Relaxed structures: P-4m2 InGaSb2(001) [zincblende (100)] on P63/mmc BaAgP(10-10)

4 cells of InGaSb2(001) on 2 of BaAgP(10-10), with [010] along [0001]; the film is strained by +0.9% and −0.3% in the plane and −0.3% along its normal. The learned potential PET-MAD placed the film on the substrate, for up to three pairs of terminations. DFT then relaxed up to 6 Å on each side of the interface, with the rest of the substrate held and the rest of the film rigid, and the same atoms of each slab alone.

The interface (24 Ag, 24 Ba, 16 Ga, 16 In, 24 P and 32 Sb atoms), relaxed in r2SCAN+rVV10:
136
Lattice="0 8.8647 0 -8.9675 0 0 0 0 61.44" pbc="T T F"
Ag -6.724 6.646 6.775
Ag -2.241 6.646 6.775
P -8.966 6.645 7.74
P -4.482 6.645 7.74
Ba -6.721 0.033 9.055
Ba -2.237 0.033 9.055
Ba -6.726 4.402 9.056
Ba -2.243 4.402 9.056
P -4.483 2.22 10.28
P 0 2.22 10.28
Ag -4.485 6.648 10.314
Ag -0.002 6.648 10.314
Ag -6.721 2.215 11.631
Ag -2.237 2.215 11.631
P -6.727 6.653 11.583
P -2.243 6.653 11.583
Ba -4.484 0 12.909
Ba 0 0 12.909
Ba -4.484 4.432 12.909
Ba 0 4.432 12.909
P -6.726 2.216 14.204
P -2.242 2.216 14.204
Ag -6.726 6.649 14.204
Ag -2.242 6.649 14.204
Ag -4.484 2.216 15.498
Ag 0 2.216 15.498
P -4.484 6.649 15.498
P 0 6.649 15.498
Ba -6.726 0 16.792
Ba -2.242 0 16.792
Ba -6.726 4.432 16.792
Ba -2.242 4.432 16.792
P -4.484 2.216 18.087
P 0 2.216 18.087
Ag -4.484 6.649 18.087
Ag 0 6.649 18.087
Ag -6.726 2.216 19.381
Ag -2.242 2.216 19.381
P -6.726 6.649 19.381
P -2.242 6.649 19.381
Ba -4.484 0 20.675
Ba 0 0 20.675
Ba -4.484 4.432 20.675
Ba 0 4.432 20.675
P -6.726 2.216 21.97
P -2.242 2.216 21.97
Ag -6.726 6.649 21.97
Ag -2.242 6.649 21.97
Ag -4.484 2.216 23.264
Ag 0 2.216 23.264
P -4.484 6.649 23.264
P 0 6.649 23.264
Ba -6.726 0 24.558
Ba -2.242 0 24.558
Ba -6.726 4.432 24.558
Ba -2.242 4.432 24.558
P -4.486 2.224 25.847
Ag -4.493 6.659 25.85
P -0.008 2.218 25.881
Ag -8.957 6.645 25.889
Ag -6.722 2.179 27.017
Ag -2.265 2.214 27.032
P -2.231 6.671 27.106
P -6.735 6.668 27.152
Ba -4.497 4.569 28.5
Ba -4.502 8.752 28.527
Ba -8.948 4.437 28.617
Ba -0.016 8.841 28.567
P -6.572 2.318 29.487
P -2.317 2.257 29.509
In -2.304 6.51 30.901
In -4.359 2.261 31.107
Ag -0.691 2.07 31.355
Ag -7.1 1.061 31.499
Sb -0.193 4.611 32.227
Sb -4.581 4.777 32.289
Sb -0.272 8.344 32.289
Sb -4.54 8.524 32.265
Ga -6.894 4.465 33.709
Ga -2.367 4.48 33.819
Ga -2.376 0.032 33.877
Ga -6.835 8.772 33.856
Sb -6.868 2.224 35.265
Sb -2.381 2.264 35.327
Sb -6.867 6.589 35.347
Sb -2.385 6.667 35.376
In -4.625 2.227 37.02
In -0.141 2.227 37.02
In -4.625 6.659 37.02
In -0.141 6.659 37.02
Sb -4.622 0.01 38.734
Sb -0.138 0.01 38.734
Sb -4.622 4.442 38.734
Sb -0.138 4.442 38.734
Ga -6.863 0.011 40.208
Ga -2.379 0.011 40.208
Ga -6.863 4.444 40.208
Ga -2.379 4.444 40.208
Sb -6.866 2.227 41.698
Sb -2.383 2.227 41.698
Sb -6.866 6.66 41.698
Sb -2.383 6.66 41.698
In -4.625 2.227 43.388
In -0.141 2.227 43.388
In -4.625 6.659 43.388
In -0.141 6.659 43.388
Sb -4.622 0.01 45.102
Sb -0.138 0.01 45.102
Sb -4.622 4.442 45.102
Sb -0.138 4.442 45.102
Ga -6.863 0.011 46.575
Ga -2.379 0.011 46.575
Ga -6.863 4.444 46.575
Ga -2.379 4.444 46.575
Sb -6.866 2.227 48.066
Sb -2.383 2.227 48.066
Sb -6.866 6.66 48.066
Sb -2.383 6.66 48.066
In -4.625 2.227 49.756
In -0.141 2.227 49.756
In -4.625 6.659 49.756
In -0.141 6.659 49.756
Sb -0.137 0.033 51.458
Sb -0.135 4.42 51.459
Sb -4.621 4.465 51.458
Sb -4.619 8.852 51.459
Ga -6.862 0.008 52.973
Ga -2.378 0.01 52.974
Ga -6.862 4.442 52.974
Ga -2.378 4.44 52.973
Sb -6.417 2.226 54.521
Sb -2.808 2.227 54.521
Sb -7.292 6.66 54.521
Sb -1.933 6.659 54.521
In -0.128 2.206 54.666
In -4.612 6.639 54.666

The strained slab of P-4m2 InGaSb2(001) [zincblende (100)] alone (16 Ga, 16 In and 32 Sb atoms), relaxed in r2SCAN+rVV10:
64
Lattice="0 8.8647 0 -8.9675 0 0 0 0 35.84" pbc="T T F"
In -4.611 2.215 6.543
In -0.127 6.647 6.543
Sb -0.127 0.494 6.754
Sb -0.127 3.936 6.753
Sb -4.611 4.926 6.754
Sb -4.611 8.368 6.753
Ga -6.853 4.43 8.33
Ga -2.369 4.43 8.33
Ga -6.853 8.863 8.33
Ga -2.369 8.863 8.33
Sb -6.833 2.214 9.864
Sb -2.389 2.214 9.864
Sb -6.873 6.646 9.864
Sb -2.349 6.646 9.864
In -4.611 2.212 11.553
In -0.128 2.212 11.553
In -4.611 6.644 11.553
In -0.128 6.644 11.553
Sb -4.608 4.428 13.266
Sb -0.124 4.428 13.266
Sb -4.608 8.86 13.266
Sb -0.124 8.86 13.266
Ga -6.849 4.429 14.74
Ga -2.365 4.429 14.74
Ga -6.849 8.861 14.74
Ga -2.365 8.861 14.74
Sb -6.853 2.213 16.23
Sb -2.369 2.213 16.23
Sb -6.853 6.645 16.23
Sb -2.369 6.645 16.23
In -4.611 2.212 17.921
In -0.128 2.212 17.921
In -4.611 6.644 17.921
In -0.128 6.644 17.921
Sb -4.608 4.428 19.634
Sb -0.124 4.428 19.634
Sb -4.608 8.86 19.634
Sb -0.124 8.86 19.634
Ga -6.849 4.429 21.108
Ga -2.365 4.429 21.108
Ga -6.849 8.861 21.108
Ga -2.365 8.861 21.108
Sb -6.853 2.213 22.598
Sb -2.369 2.213 22.598
Sb -6.853 6.645 22.598
Sb -2.369 6.645 22.598
In -4.611 2.212 24.288
In -0.128 2.212 24.288
In -4.611 6.644 24.288
In -0.128 6.644 24.288
Sb -0.123 0.018 25.99
Sb -0.121 4.405 25.992
Sb -4.607 4.45 25.99
Sb -4.605 8.838 25.992
Ga -6.848 4.428 27.506
Ga -2.365 4.426 27.505
Ga -6.848 8.858 27.505
Ga -2.365 8.86 27.506
Sb -6.403 2.212 29.053
Sb -2.795 2.213 29.053
Sb -7.278 6.645 29.053
Sb -1.919 6.644 29.053
In -0.114 2.192 29.198
In -4.598 6.624 29.198

The interface (24 Ag, 24 Ba, 16 Ga, 16 In, 24 P and 32 Sb atoms), relaxed in r2SCAN+rVV10:
136
Lattice="0 8.8647 0 -8.9675 0 0 0 0 61.44" pbc="T T F"
Ag -6.724 6.646 6.58
Ag -2.241 6.646 6.58
P -8.966 6.645 7.544
P -4.482 6.645 7.544
Ba -6.721 0.033 8.86
Ba -2.237 0.033 8.86
Ba -6.726 4.402 8.861
Ba -2.243 4.402 8.861
P -4.483 2.22 10.085
P 0 2.22 10.085
Ag -4.485 6.648 10.119
Ag -0.002 6.648 10.119
Ag -6.721 2.215 11.436
Ag -2.237 2.215 11.436
P -6.727 6.653 11.388
P -2.243 6.653 11.388
Ba -4.484 0 12.714
Ba 0 0 12.714
Ba -4.484 4.432 12.714
Ba 0 4.432 12.714
P -6.726 2.216 14.009
P -2.242 2.216 14.009
Ag -6.726 6.649 14.009
Ag -2.242 6.649 14.009
Ag -4.484 2.216 15.303
Ag 0 2.216 15.303
P -4.484 6.649 15.303
P 0 6.649 15.303
Ba -6.726 0 16.597
Ba -2.242 0 16.597
Ba -6.726 4.432 16.597
Ba -2.242 4.432 16.597
P -4.484 2.216 17.892
P 0 2.216 17.892
Ag -4.484 6.649 17.892
Ag 0 6.649 17.892
Ag -6.726 2.216 19.186
Ag -2.242 2.216 19.186
P -6.726 6.649 19.186
P -2.242 6.649 19.186
Ba -4.484 0 20.48
Ba 0 0 20.48
Ba -4.484 4.432 20.48
Ba 0 4.432 20.48
P -6.726 2.216 21.775
P -2.242 2.216 21.775
Ag -6.726 6.649 21.775
Ag -2.242 6.649 21.775
Ag -4.484 2.216 23.069
Ag 0 2.216 23.069
P -4.484 6.649 23.069
P 0 6.649 23.069
Ba -6.726 0 24.363
Ba -2.242 0 24.363
Ba -6.726 4.432 24.363
Ba -2.242 4.432 24.363
P -8.954 2.226 25.646
P -4.5 2.22 25.661
Ag -4.485 6.65 25.69
Ag -0.006 6.655 25.675
Ag -2.245 2.185 26.787
Ag -6.725 2.217 26.864
P -6.724 6.67 26.924
P -2.256 6.661 26.938
Ba -0.002 4.516 28.329
Ba -0.033 8.794 28.332
Ba -4.495 4.51 28.409
Ba -4.5 8.83 28.371
P -2.22 2.364 29.233
P -6.796 2.189 29.362
Ag -8.961 2.189 30.731
Ga -5.299 2.199 31.141
Ga -0.164 6.629 31.104
Ag -2.731 1.28 31.322
Sb -4.88 4.668 32.029
Sb -4.934 8.511 32.056
Sb -0.386 4.348 32.315
Sb -0.313 0.011 32.389
In -2.76 4.438 33.851
In -7.01 4.564 33.854
In -2.755 8.822 33.943
In -6.946 0.091 33.999
Sb -2.618 2.235 35.606
Sb -7.072 2.352 35.623
Sb -2.613 6.612 35.638
Sb -7.076 6.703 35.661
Ga -4.844 2.258 37.107
Ga -0.361 2.258 37.107
Ga -4.844 6.69 37.107
Ga -0.361 6.69 37.107
Sb -4.848 0.042 38.597
Sb -0.364 0.042 38.597
Sb -4.848 4.474 38.597
Sb -0.364 4.474 38.597
In -7.09 0.041 40.288
In -2.607 0.041 40.288
In -7.09 4.473 40.288
In -2.607 4.473 40.288
Sb -7.087 2.257 42.001
Sb -2.603 2.257 42.001
Sb -7.087 6.689 42.001
Sb -2.603 6.689 42.001
Ga -4.844 2.258 43.475
Ga -0.361 2.258 43.475
Ga -4.844 6.69 43.475
Ga -0.361 6.69 43.475
Sb -4.848 0.042 44.965
Sb -0.364 0.042 44.965
Sb -4.848 4.474 44.965
Sb -0.364 4.474 44.965
In -7.09 0.041 46.656
In -2.607 0.041 46.656
In -7.09 4.473 46.656
In -2.607 4.473 46.656
Sb -7.087 2.257 48.369
Sb -2.603 2.257 48.369
Sb -7.087 6.689 48.369
Sb -2.603 6.689 48.369
Ga -4.844 2.258 49.843
Ga -0.361 2.258 49.843
Ga -4.844 6.69 49.843
Ga -0.361 6.69 49.843
Sb -4.844 0.042 51.317
Sb -0.363 0.044 51.316
Sb -4.846 4.476 51.316
Sb -0.36 4.474 51.317
In -7.088 0.041 53.031
In -2.602 0.041 53.032
In -7.086 4.473 53.032
In -2.604 4.473 53.031
Sb -6.813 2.257 54.824
Sb -2.858 2.26 54.821
Ga -0.353 2.255 54.845
Sb -7.342 6.692 54.821
Ga -4.837 6.687 54.845
Sb -2.329 6.69 54.824

The strained slab of P-4m2 InGaSb2(001) [zincblende (100)] alone (16 Ga, 16 In and 32 Sb atoms), relaxed in r2SCAN+rVV10:
64
Lattice="0 8.8647 0 -8.9675 0 0 0 0 35.84" pbc="T T F"
Sb -0.369 0.35 6.548
Sb -0.368 4.158 6.547
Sb -4.853 4.783 6.548
Sb -4.852 8.591 6.547
Ga -4.852 2.254 6.551
Ga -0.368 6.686 6.55
In -7.094 0.037 8.339
In -2.611 0.037 8.34
In -7.095 4.469 8.341
In -2.61 4.47 8.34
Sb -7.091 2.252 10.071
Sb -2.612 2.253 10.07
Sb -7.096 6.685 10.07
Sb -2.607 6.685 10.07
Ga -4.851 2.25 11.54
Ga -0.367 2.25 11.54
Ga -4.851 6.682 11.54
Ga -0.367 6.682 11.54
Sb -4.855 0.034 13.031
Sb -0.371 0.034 13.031
Sb -4.855 4.466 13.031
Sb -0.371 4.466 13.031
In -7.097 0.033 14.721
In -2.614 0.033 14.721
In -7.097 4.465 14.721
In -2.614 4.465 14.721
Sb -7.094 2.248 16.435
Sb -2.61 2.248 16.435
Sb -7.094 6.681 16.435
Sb -2.61 6.681 16.435
Ga -4.851 2.25 17.908
Ga -0.367 2.25 17.908
Ga -4.851 6.682 17.908
Ga -0.367 6.682 17.908
Sb -4.855 0.034 19.399
Sb -0.371 0.034 19.399
Sb -4.855 4.466 19.399
Sb -0.371 4.466 19.399
In -7.097 0.033 21.089
In -2.614 0.033 21.089
In -7.097 4.465 21.089
In -2.614 4.465 21.089
Sb -7.094 2.248 22.802
Sb -2.61 2.248 22.802
Sb -7.094 6.681 22.802
Sb -2.61 6.681 22.802
Ga -4.851 2.25 24.276
Ga -0.367 2.25 24.276
Ga -4.851 6.682 24.276
Ga -0.367 6.682 24.276
Sb -0.37 0.036 25.749
Sb -4.853 4.468 25.749
Sb -4.851 0.033 25.75
Sb -0.367 4.465 25.75
In -7.095 0.033 27.464
In -2.609 0.033 27.466
In -7.093 4.465 27.466
In -2.611 4.465 27.464
Sb -6.82 2.249 29.258
Ga -0.36 2.247 29.278
Sb -2.865 2.252 29.255
Sb -7.349 6.684 29.255
Ga -4.844 6.679 29.278
Sb -2.336 6.681 29.258
